Relaxed surfaces of Sm3Co2Ge4 (C2/m)

Miller indices refer to the conventional cell with roughly a = 10.9 Å, b = 4.2 Å, c = 8.2 Å, beta = 107.7°. A slab's termination, or an adsorbate's site, needn't be the most stable one. Unless it was free, the lattice is the bulk crystal's, which may come from another functional.

A (100) slab (8 Co, 16 Ge and 12 Sm atoms), relaxed in RPBE:
36
Lattice="8.2267 0 0 0.0038 8.4447 0 0 0 25.9825" pbc="T T F"
Sm 2.757 0.001 8.092
Ge 5.53 0.001 8.822
Ge 5.318 4.224 8.882
Sm 7.649 2.088 9.024
Sm 7.651 6.359 9.024
Ge 2.429 2.324 9.692
Ge 2.43 6.124 9.693
Co 4.843 2.107 9.842
Co 4.845 6.341 9.842
Ge 0.888 0.001 10.701
Ge 0.826 4.223 10.826
Co 6.689 0.001 10.949
Co 6.644 4.223 10.888
Sm 3.715 0.002 11.68
Sm 3.715 4.224 11.716
Ge 6.082 2.111 11.921
Ge 6.084 6.336 11.921
Sm 0.764 2.076 12.992
Sm 0.766 6.372 12.991
Ge 3.672 2.112 14.062
Ge 3.674 6.336 14.061
Sm 6.037 0.001 14.303
Sm 6.041 4.224 14.266
Co 3.063 0.002 15.034
Co 3.112 4.224 15.094
Ge 0.704 4.224 15.157
Ge 0.638 0.002 15.281
Co 4.911 2.106 16.14
Co 4.913 6.341 16.14
Ge 7.326 2.323 16.289
Ge 7.327 6.123 16.291
Sm 2.106 2.088 16.959
Sm 2.107 6.36 16.959
Ge 4.438 4.224 17.101
Ge 4.222 0.001 17.161
Sm 6.995 0.001 17.89

A (100) slab with H added as an adsorbate (8 Co, 16 Ge, 1 H and 12 Sm atoms, net moment 0.3 μB), relaxed in RPBE with the first 23 atoms held:
37
Lattice="8.2267 0 0 0.0038 8.4447 0 0 0 25.9825" pbc="T T F"
Sm 2.757 0.001 6.842
Ge 5.53 0.001 7.572
Ge 5.318 4.224 7.632
Sm 7.649 2.088 7.774
Sm 7.651 6.359 7.774
Ge 2.429 2.324 8.442
Ge 2.43 6.124 8.443
Co 4.843 2.107 8.592
Co 4.845 6.341 8.592
Ge 0.888 0.001 9.451
Ge 0.826 4.223 9.576
Co 6.644 4.223 9.638
Co 6.689 0.001 9.699
Sm 3.715 0.002 10.43
Sm 3.715 4.224 10.466
Ge 6.082 2.111 10.671
Ge 6.084 6.336 10.671
Sm 0.764 2.076 11.742
Sm 0.766 6.372 11.741
Ge 3.672 2.112 12.812
Ge 3.674 6.336 12.811
Sm 6.041 4.224 13.016
Sm 6.037 0.001 13.053
Co 3.049 0.002 13.804
Co 3.137 4.224 13.815
Ge 0.625 0.002 13.937
Ge 0.74 4.223 13.984
Co 4.901 2.116 14.888
Co 4.905 6.33 14.886
Ge 7.323 2.307 15.006
Ge 7.327 6.14 15.002
Ge 4.317 0.001 15.838
Sm 2.07 1.959 15.787
Ge 4.39 4.223 15.839
Sm 2.073 6.489 15.785
Sm 7.111 0 16.67
H 1.149 0 17.077

A (100) slab with CH3 added as an adsorbate (1 C, 8 Co, 16 Ge, 3 H and 12 Sm atoms, net moment 0.1 μB), relaxed in RPBE with the first 23 atoms held:
40
Lattice="8.2267 0 0 0.0038 8.4447 0 0 0 25.9825" pbc="T T F"
Sm 2.757 0.001 6.842
Ge 5.53 0.001 7.572
Ge 5.318 4.224 7.632
Sm 7.649 2.088 7.774
Sm 7.651 6.359 7.774
Ge 2.429 2.324 8.442
Ge 2.43 6.124 8.443
Co 4.843 2.107 8.592
Co 4.845 6.341 8.592
Ge 0.888 0.001 9.451
Ge 0.826 4.223 9.576
Co 6.644 4.223 9.638
Co 6.689 0.001 9.699
Sm 3.715 0.002 10.43
Sm 3.715 4.224 10.466
Ge 6.082 2.111 10.671
Ge 6.084 6.336 10.671
Sm 0.764 2.076 11.742
Sm 0.766 6.372 11.741
Ge 3.672 2.112 12.812
Ge 3.674 6.336 12.811
Sm 6.041 4.224 13.016
Sm 6.037 0.001 13.053
Co 3.084 0 13.823
Co 3.13 4.22 13.835
Ge 0.731 4.226 13.943
Ge 0.65 0.014 14.015
Co 4.931 2.126 14.878
Ge 7.334 6.157 14.882
Co 4.896 6.347 14.887
Ge 7.348 2.295 15.078
Sm 2.152 2.11 15.688
Sm 2.043 6.438 15.845
Ge 4.329 0.009 15.862
Ge 4.431 4.246 15.853
Sm 7.18 8.309 16.707
C 0.934 7.543 18.154
H 1.87 7.085 18.531
H 0.975 0.123 18.592
H 0.138 7.011 18.727

A (100) slab with CH3 added as an adsorbate (1 C, 8 Co, 16 Ge, 3 H and 12 Sm atoms, net moment 0.2 μB), relaxed in RPBE with the first 23 atoms held:
40
Lattice="8.2267 0 0 0.0038 8.4447 0 0 0 25.9825" pbc="T T F"
Sm 2.757 0.001 6.842
Ge 5.53 0.001 7.572
Ge 5.318 4.224 7.632
Sm 7.649 2.088 7.774
Sm 7.651 6.359 7.774
Ge 2.429 2.324 8.442
Ge 2.43 6.124 8.443
Co 4.843 2.107 8.592
Co 4.845 6.341 8.592
Ge 0.888 0.001 9.451
Ge 0.826 4.223 9.576
Co 6.644 4.223 9.638
Co 6.689 0.001 9.699
Sm 3.715 0.002 10.43
Sm 3.715 4.224 10.466
Ge 6.082 2.111 10.671
Ge 6.084 6.336 10.671
Sm 0.764 2.076 11.742
Sm 0.766 6.372 11.741
Ge 3.672 2.112 12.812
Ge 3.674 6.336 12.811
Sm 6.041 4.224 13.016
Sm 6.037 0.001 13.053
Co 3.061 0.002 13.805
Co 3.137 4.224 13.825
Ge 0.633 0.003 13.969
Ge 0.742 4.226 13.972
Co 4.906 2.119 14.885
Co 4.907 6.331 14.887
Ge 7.33 2.316 15.006
Ge 7.33 6.131 14.997
Ge 4.331 0.003 15.831
Sm 2.086 1.994 15.771
Sm 2.079 6.465 15.785
Ge 4.393 4.226 15.851
Sm 7.159 8.439 16.671
C 1.22 8.395 17.994
H 1.814 0.833 18.305
H 1.87 7.555 18.318
H 0.413 8.375 18.776
